Relaxed surfaces of Hf2S3 (C2/m)

Miller indices refer to the conventional cell with roughly a = 6.2 Å, b = 10.7 Å, c = 6.3 Å, beta = 109.2°. A slab's termination, or an adsorbate's site, needn't be the most stable one. Unless it was free, the lattice is the bulk crystal's, which may come from another functional.

A (10-1) slab with N added as an adsorbate (12 Hf, 1 N and 18 S atoms), relaxed in RPBE with the first 20 atoms held:
31
Lattice="7.3434 0 0 0 10.8396 0 0 0 20.2335" pbc="T T F"
S 0.073 3.716 5.829
S 0.073 7.124 5.829
S 3.676 3.614 6.146
S 3.676 7.225 6.146
S 0.082 0 6.296
S 3.422 0 6.267
Hf 5.476 5.42 6.416
Hf 1.779 1.925 6.587
Hf 1.857 5.42 6.55
Hf 1.779 8.915 6.587
S 5.448 1.84 8.676
S 5.448 8.999 8.676
S 5.494 5.42 8.806
Hf 3.57 0 8.867
Hf 7.242 0 8.867
Hf 3.57 3.606 8.867
S 1.646 5.42 8.928
Hf 3.57 7.234 8.867
S 1.693 1.84 9.058
S 1.693 8.999 9.058
Hf 5.405 1.855 11.194
Hf 5.403 8.986 11.193
S 3.367 3.674 11.41
S 3.367 7.166 11.41
S 3.719 0 11.502
S 7.113 0 11.482
S 6.73 3.682 12.537
Hf 1.669 5.42 12.48
S 6.731 7.158 12.536
Hf 4.759 5.42 12.684
N 3.078 5.421 13.762

A (10-1) slab with N added as an adsorbate (12 Hf, 1 N and 18 S atoms), relaxed in RPBE with the first 20 atoms held:
31
Lattice="7.3434 0 0 0 10.8396 0 0 0 20.2335" pbc="T T F"
S 0.073 3.716 5.829
S 0.073 7.124 5.829
S 3.676 3.614 6.146
S 3.676 7.225 6.146
S 0.082 0 6.296
S 3.422 0 6.267
Hf 5.476 5.42 6.416
Hf 1.779 1.925 6.587
Hf 1.857 5.42 6.55
Hf 1.779 8.915 6.587
S 5.448 1.84 8.676
S 5.448 8.999 8.676
S 5.494 5.42 8.806
Hf 3.57 0 8.867
Hf 7.242 0 8.867
Hf 3.57 3.606 8.867
S 1.646 5.42 8.928
Hf 3.57 7.234 8.867
S 1.693 1.84 9.058
S 1.693 8.999 9.058
Hf 5.344 1.935 11.138
N 7.005 7.103 11.119
Hf 5.33 5.512 11.237
Hf 5.522 8.805 11.184
Hf 1.33 5.763 11.306
S 3.776 10.825 11.439
S 7.089 10.837 11.442
S 3.49 3.723 11.574
S 3.441 7.3 11.562
S 7.116 3.781 11.798
S 6.686 7.055 12.925

A (10-1) slab with N added as an adsorbate (12 Hf, 1 N and 18 S atoms), relaxed in RPBE with the first 20 atoms held:
31
Lattice="7.3434 0 0 0 10.8396 0 0 0 20.2335" pbc="T T F"
S 0.073 3.716 5.829
S 0.073 7.124 5.829
S 3.676 3.614 6.146
S 3.676 7.225 6.146
S 0.082 0 6.296
S 3.422 0 6.267
Hf 5.476 5.42 6.416
Hf 1.779 1.925 6.587
Hf 1.857 5.42 6.55
Hf 1.779 8.915 6.587
S 5.448 1.84 8.676
S 5.448 8.999 8.676
S 5.494 5.42 8.806
Hf 3.57 0 8.867
Hf 7.242 0 8.867
Hf 3.57 3.606 8.867
S 1.646 5.42 8.928
Hf 3.57 7.234 8.867
S 1.693 1.84 9.058
S 1.693 8.999 9.058
Hf 5.293 1.99 11.119
N 3.983 3.75 11.058
Hf 5.374 9.009 11.197
S 3.391 7.048 11.407
S 7.047 0.025 11.454
S 3.667 0.067 11.483
Hf 2.258 4.752 11.581
S 7.141 3.603 12.047
Hf 5.18 5.222 12.199
S 6.682 7.245 12.316
S 3.406 4.837 13.819

A (10-1) slab (12 Hf and 18 S atoms), relaxed in RPBE with the first 20 atoms held:
30
Lattice="7.3434 0 0 0 10.8396 0 0 0 20.2335" pbc="T T F"
S 0.073 3.716 5.829
S 0.073 7.124 5.829
S 3.676 3.614 6.146
S 3.676 7.225 6.146
S 0.082 0 6.296
S 3.422 0 6.267
Hf 5.476 5.42 6.416
Hf 1.779 1.925 6.587
Hf 1.857 5.42 6.55
Hf 1.779 8.915 6.587
S 5.448 1.84 8.676
S 5.448 8.999 8.676
S 5.494 5.42 8.806
Hf 3.57 0 8.867
Hf 7.242 0 8.867
Hf 3.57 3.606 8.867
S 1.646 5.42 8.928
Hf 3.57 7.234 8.867
S 1.693 1.84 9.058
S 1.693 8.999 9.058
Hf 5.362 1.924 11.147
Hf 5.361 8.917 11.147
Hf 5.281 5.42 11.184
Hf 1.664 5.42 11.319
S 7.061 0 11.437
S 3.718 0 11.467
S 3.464 3.615 11.589
S 3.464 7.225 11.589
S 7.068 3.719 11.9
S 7.069 7.121 11.899

A (10-1) slab with C added as an adsorbate (1 C, 12 Hf and 18 S atoms), relaxed in RPBE with the first 20 atoms held:
31
Lattice="7.3434 0 0 0 10.8396 0 0 0 20.2335" pbc="T T F"
S 0.073 3.716 5.829
S 0.073 7.124 5.829
S 3.676 3.614 6.146
S 3.676 7.225 6.146
S 0.082 0 6.296
S 3.422 0 6.267
Hf 5.476 5.42 6.416
Hf 1.779 1.925 6.587
Hf 1.857 5.42 6.55
Hf 1.779 8.915 6.587
S 5.448 1.84 8.676
S 5.448 8.999 8.676
S 5.494 5.42 8.806
Hf 3.57 0 8.867
Hf 7.242 0 8.867
Hf 3.57 3.606 8.867
S 1.646 5.42 8.928
Hf 3.57 7.234 8.867
S 1.693 1.84 9.058
S 1.693 8.999 9.058
C 3.784 0 10.931
Hf 5.223 1.729 11.202
Hf 5.282 5.42 11.188
Hf 5.223 9.11 11.202
Hf 1.565 5.419 11.313
S 7.099 0 11.419
S 3.435 3.638 11.609
S 3.435 7.201 11.609
S 7.015 3.691 11.838
S 7.015 7.148 11.839
S 3.965 0 12.688

A (10-1) slab with C added as an adsorbate (1 C, 12 Hf and 18 S atoms), relaxed in RPBE with the first 20 atoms held:
31
Lattice="7.3434 0 0 0 10.8396 0 0 0 20.2335" pbc="T T F"
S 0.073 3.716 5.829
S 0.073 7.124 5.829
S 3.676 3.614 6.146
S 3.676 7.225 6.146
S 0.082 0 6.296
S 3.422 0 6.267
Hf 5.476 5.42 6.416
Hf 1.779 1.925 6.587
Hf 1.857 5.42 6.55
Hf 1.779 8.915 6.587
S 5.448 1.84 8.676
S 5.448 8.999 8.676
S 5.494 5.42 8.806
Hf 3.57 0 8.867
Hf 7.242 0 8.867
Hf 3.57 3.606 8.867
S 1.646 5.42 8.928
Hf 3.57 7.234 8.867
S 1.693 1.84 9.058
S 1.693 8.999 9.058
C 6.946 7.092 11.042
Hf 5.395 1.888 11.137
Hf 5.587 8.872 11.208
Hf 5.354 5.535 11.273
Hf 1.29 5.834 11.323
S 3.77 10.838 11.434
S 7.153 0.017 11.472
S 3.577 3.663 11.562
S 3.477 7.303 11.567
S 7.142 3.788 11.818
S 6.706 7.072 12.942

A (10-1) slab with C added as an adsorbate (1 C, 12 Hf and 18 S atoms), relaxed in RPBE with the first 20 atoms held:
31
Lattice="7.3434 0 0 0 10.8396 0 0 0 20.2335" pbc="T T F"
S 0.073 3.716 5.829
S 0.073 7.124 5.829
S 3.676 3.614 6.146
S 3.676 7.225 6.146
S 0.082 0 6.296
S 3.422 0 6.267
Hf 5.476 5.42 6.416
Hf 1.779 1.925 6.587
Hf 1.857 5.42 6.55
Hf 1.779 8.915 6.587
S 5.448 1.84 8.676
S 5.448 8.999 8.676
S 5.494 5.42 8.806
Hf 3.57 0 8.867
Hf 7.242 0 8.867
Hf 3.57 3.606 8.867
S 1.646 5.42 8.928
Hf 3.57 7.234 8.867
S 1.693 1.84 9.058
S 1.693 8.999 9.058
Hf 5.306 1.99 11.145
C 3.953 3.748 11.073
Hf 5.422 8.971 11.194
S 7.082 0.002 11.442
S 3.431 7.087 11.401
S 3.698 0.035 11.472
Hf 2.225 4.787 11.727
S 7.143 3.563 12.141
Hf 5.182 5.195 12.22
S 6.779 7.195 12.21
S 3.392 4.947 13.89

A (10-1) slab with H added as an adsorbate (1 H, 12 Hf and 18 S atoms), relaxed in RPBE with the first 20 atoms held:
31
Lattice="7.3434 0 0 0 10.8396 0 0 0 20.2335" pbc="T T F"
S 0.073 3.716 5.829
S 0.073 7.124 5.829
S 3.676 3.614 6.146
S 3.676 7.225 6.146
S 0.082 0 6.296
S 3.422 0 6.267
Hf 5.476 5.42 6.416
Hf 1.779 1.925 6.587
Hf 1.857 5.42 6.55
Hf 1.779 8.915 6.587
S 5.448 1.84 8.676
S 5.448 8.999 8.676
S 5.494 5.42 8.806
Hf 3.57 0 8.867
Hf 7.242 0 8.867
Hf 3.57 3.606 8.867
S 1.646 5.42 8.928
Hf 3.57 7.234 8.867
S 1.693 1.84 9.058
S 1.693 8.999 9.058
Hf 5.36 1.877 11.145
Hf 5.36 8.965 11.144
Hf 5.27 5.422 11.193
S 3.682 0.002 11.466
S 7.078 0.001 11.453
S 3.466 3.6 11.574
Hf 1.626 5.42 11.598
S 3.466 7.243 11.572
S 7.014 3.688 11.887
S 7.016 7.156 11.877
H 1.832 5.436 13.428
